Relaxed surfaces of NbLi3O4 (I-43m)

Miller indices refer to the conventional cell with roughly a = 8.4 Å. A slab's termination, or an adsorbate's site, needn't be the most stable one. Unless it was free, the lattice is the bulk crystal's, which may come from another functional.

A (100) slab (36 Li, 12 Nb and 48 O atoms), relaxed in r2SCAN:
96
Lattice="8.3968 0 0 0 8.3968 0 0 0 25.5898" pbc="T T F"
O 7.497 0.9 7.38
O 0.9 7.497 7.38
O 2.985 0.996 7.471
Li 5.117 0.993 7.492
O 0.996 2.985 7.471
Li 3.127 3.127 7.52
Li 7.404 3.279 7.492
Li 0.993 5.117 7.492
Li 5.269 5.269 7.52
O 7.401 5.412 7.471
Li 3.279 7.404 7.492
O 5.412 7.401 7.471
Nb 1.111 1.111 7.741
O 5.239 3.158 7.652
O 3.158 5.239 7.652
Nb 7.286 7.286 7.741
Nb 5.385 3.012 9.493
Nb 3.012 5.385 9.493
O 1.044 1.044 9.589
O 7.353 7.353 9.589
Li 3.191 0.889 9.664
O 5.237 1.144 9.657
Li 0.889 3.191 9.664
O 3.242 3.242 9.722
O 7.253 3.16 9.657
O 1.144 5.237 9.657
O 5.155 5.155 9.722
Li 7.508 5.206 9.664
O 3.16 7.253 9.657
Li 5.206 7.508 9.664
Li 7.366 1.03 9.861
Li 1.03 7.366 9.861
Li 1.025 1.025 11.636
O 5.148 3.249 11.648
O 3.249 5.148 11.648
Li 7.372 7.372 11.636
Li 5.214 0.89 11.712
O 3.168 1.154 11.727
O 1.154 3.168 11.727
Li 7.507 3.182 11.712
Li 0.89 5.214 11.712
O 7.243 5.229 11.727
O 5.229 7.243 11.727
Li 3.182 7.507 11.712
O 7.363 1.034 11.857
Nb 3.02 3.02 11.865
Nb 5.377 5.377 11.865
O 1.034 7.363 11.857
Nb 7.218 1.179 13.724
O 3.165 3.165 13.732
O 5.232 5.232 13.732
Nb 1.179 7.218 13.724
O 0.95 0.95 13.942
Li 3.308 1.016 13.878
O 5.352 1.031 13.863
O 7.366 3.045 13.863
Li 1.016 3.308 13.878
Li 7.381 5.089 13.878
O 1.031 5.352 13.863
O 3.045 7.366 13.863
Li 5.089 7.381 13.878
O 7.447 7.447 13.942
Li 5.224 3.173 13.953
Li 3.173 5.224 13.953
Li 3.168 3.168 15.729
Li 5.229 5.229 15.729
O 3.055 1.038 15.933
Li 5.087 1.008 15.925
O 7.441 0.956 15.868
O 1.038 3.055 15.933
Li 7.389 3.31 15.925
Li 1.008 5.087 15.925
O 7.359 5.342 15.933
O 0.956 7.441 15.868
Li 3.31 7.389 15.925
O 5.342 7.359 15.933
O 5.242 3.155 16.001
O 3.155 5.242 16.001
Nb 1.187 1.187 16.097
Nb 7.21 7.21 16.097
Nb 5.309 3.087 17.849
Nb 3.087 5.309 17.849
O 1.04 1.04 17.938
O 7.356 7.356 17.938
Li 3.206 0.919 18.098
Li 7.326 1.071 18.07
O 5.194 1.213 18.119
Li 0.919 3.206 18.098
O 7.183 3.203 18.119
O 1.213 5.194 18.119
Li 7.478 5.191 18.098
O 3.203 7.183 18.119
Li 1.071 7.326 18.07
Li 5.191 7.478 18.098
O 3.299 3.299 18.21
O 5.098 5.098 18.21

A (310) slab (48 Li, 16 Nb and 64 O atoms), relaxed in r2SCAN:
128
Lattice="8.3968 0 0 -4.1984 13.2766 0 0 0 26.6921" pbc="T T F"
O -1.18 5.63 7.457
Li 5.394 5.923 7.596
Li -0.829 7.503 7.863
O 4.998 7.679 7.951
Li 3.038 7.898 7.979
O 1.106 7.582 8.194
O 3.325 9.678 8.483
O 7.204 2.885 8.629
O -1.199 9.438 8.594
Li 0.793 9.46 8.749
Nb 5.35 9.284 8.889
Nb -1.087 4.663 8.993
Li 5.412 2.808 9.071
O 5.306 4.756 9.25
O -3.262 11.24 9.29
O 0.948 4.83 9.445
Li -0.928 11.293 9.357
O 1.167 11.276 9.365
Li 3.378 4.894 9.6
Nb 3.041 11.273 9.619
Nb 1.176 6.901 9.915
O 3.215 13.116 9.904
Li -3.146 13.179 10
Li 7.562 1.722 10.117
O -0.932 6.649 10.084
O 3.056 6.709 10.062
Li 5.096 6.682 10.108
Li 1.005 13.154 10.075
O -1.05 13.156 10.18
O 5.252 8.683 10.636
O 5.169 1.858 10.686
O 1.048 2.034 10.677
Li 3.088 1.827 10.775
O 1.048 8.576 10.774
Li -1.008 8.738 10.866
Li 3.176 8.564 11.03
O 3.023 3.976 11.224
O -0.95 4.159 11.203
Nb 1.124 3.784 11.302
Li 5.151 4.093 11.311
O 3.144 10.607 11.344
Li 1.012 10.438 11.441
O -1.038 10.647 11.48
Li -3.189 10.492 11.633
O 0.961 5.937 11.903
Nb -1.2 12.458 11.909
Li 3.235 5.98 12.013
O 5.361 5.974 11.971
Nb -1.15 6.071 12.127
O -3.062 12.563 12.082
Li 3.323 12.625 12.089
O 0.959 12.638 12.16
Nb 5.409 1.473 12.523
Li 0.856 1.292 12.63
O 3.248 1.19 12.691
O 7.248 1.282 12.668
O -1.038 7.874 12.688
Li 5.245 7.996 12.735
O 3.176 7.965 12.847
Li 1.022 8.083 12.755
O 1.024 3.38 13.145
O 5.238 3.205 13.213
Li 3.169 3.501 13.318
Li 3.177 9.955 13.324
Li -1.021 3.322 13.369
Li -1.029 9.776 13.374
O 5.223 9.896 13.547
O 1.039 10.071 13.479
O -1.022 5.312 13.845
Li 5.22 5.194 13.937
Li 1.047 5.281 13.957
O 3.161 5.402 14.004
O 3.05 11.994 14.024
O -0.95 12.087 14.001
Li -3.342 11.985 14.062
Nb 1.21 11.804 14.17
O 5.158 0.638 14.532
O 1.137 0.714 14.61
Li 7.522 0.652 14.603
Nb 3.048 7.206 14.565
Li -0.964 7.296 14.679
O 1.163 7.303 14.721
Nb 2.999 0.819 14.783
O 5.159 7.34 14.789
Li 1.009 2.784 15.059
O 3.161 2.63 15.213
O 7.342 2.669 15.348
Li 5.21 2.838 15.251
Li 0.952 9.184 15.382
Nb 5.323 9.493 15.39
O 3.248 9.117 15.489
O -1.175 9.3 15.468
Li -1.022 4.712 15.662
Li 3.19 4.538 15.826
O 5.246 4.701 15.918
Li -1.11 11.449 15.917
O -3.151 11.242 16.015
O 0.971 11.419 16.006
O 1.053 4.593 16.056
O 3.148 0.121 16.512
Li 5.204 0.122 16.617
O -1.143 6.567 16.63
Li 0.897 6.595 16.584
O 3.266 6.627 16.609
Li 3.363 11.555 16.575
Li 1.052 0.097 16.692
O 7.413 0.161 16.788
Nb 5.374 6.376 16.777
Nb 7.239 2.003 17.073
Li -0.821 8.383 17.092
O 5.146 8.447 17.247
Li 3.271 1.984 17.336
O 5.365 2.001 17.327
O 0.936 2.037 17.402
O 1.108 8.52 17.443
Li 1.214 10.468 17.621
Nb 3.111 8.614 17.699
Nb 1.152 3.993 17.803
Li 4.992 3.816 17.943
O 2.999 3.838 18.099
O 3.005 10.391 18.063
O -0.873 3.598 18.209
O 5.305 5.695 18.498
Li -1.16 5.379 18.713
O 0.799 5.598 18.741
Li 3.37 5.773 18.829
Li 1.195 7.353 19.096
O 3.018 7.646 19.235
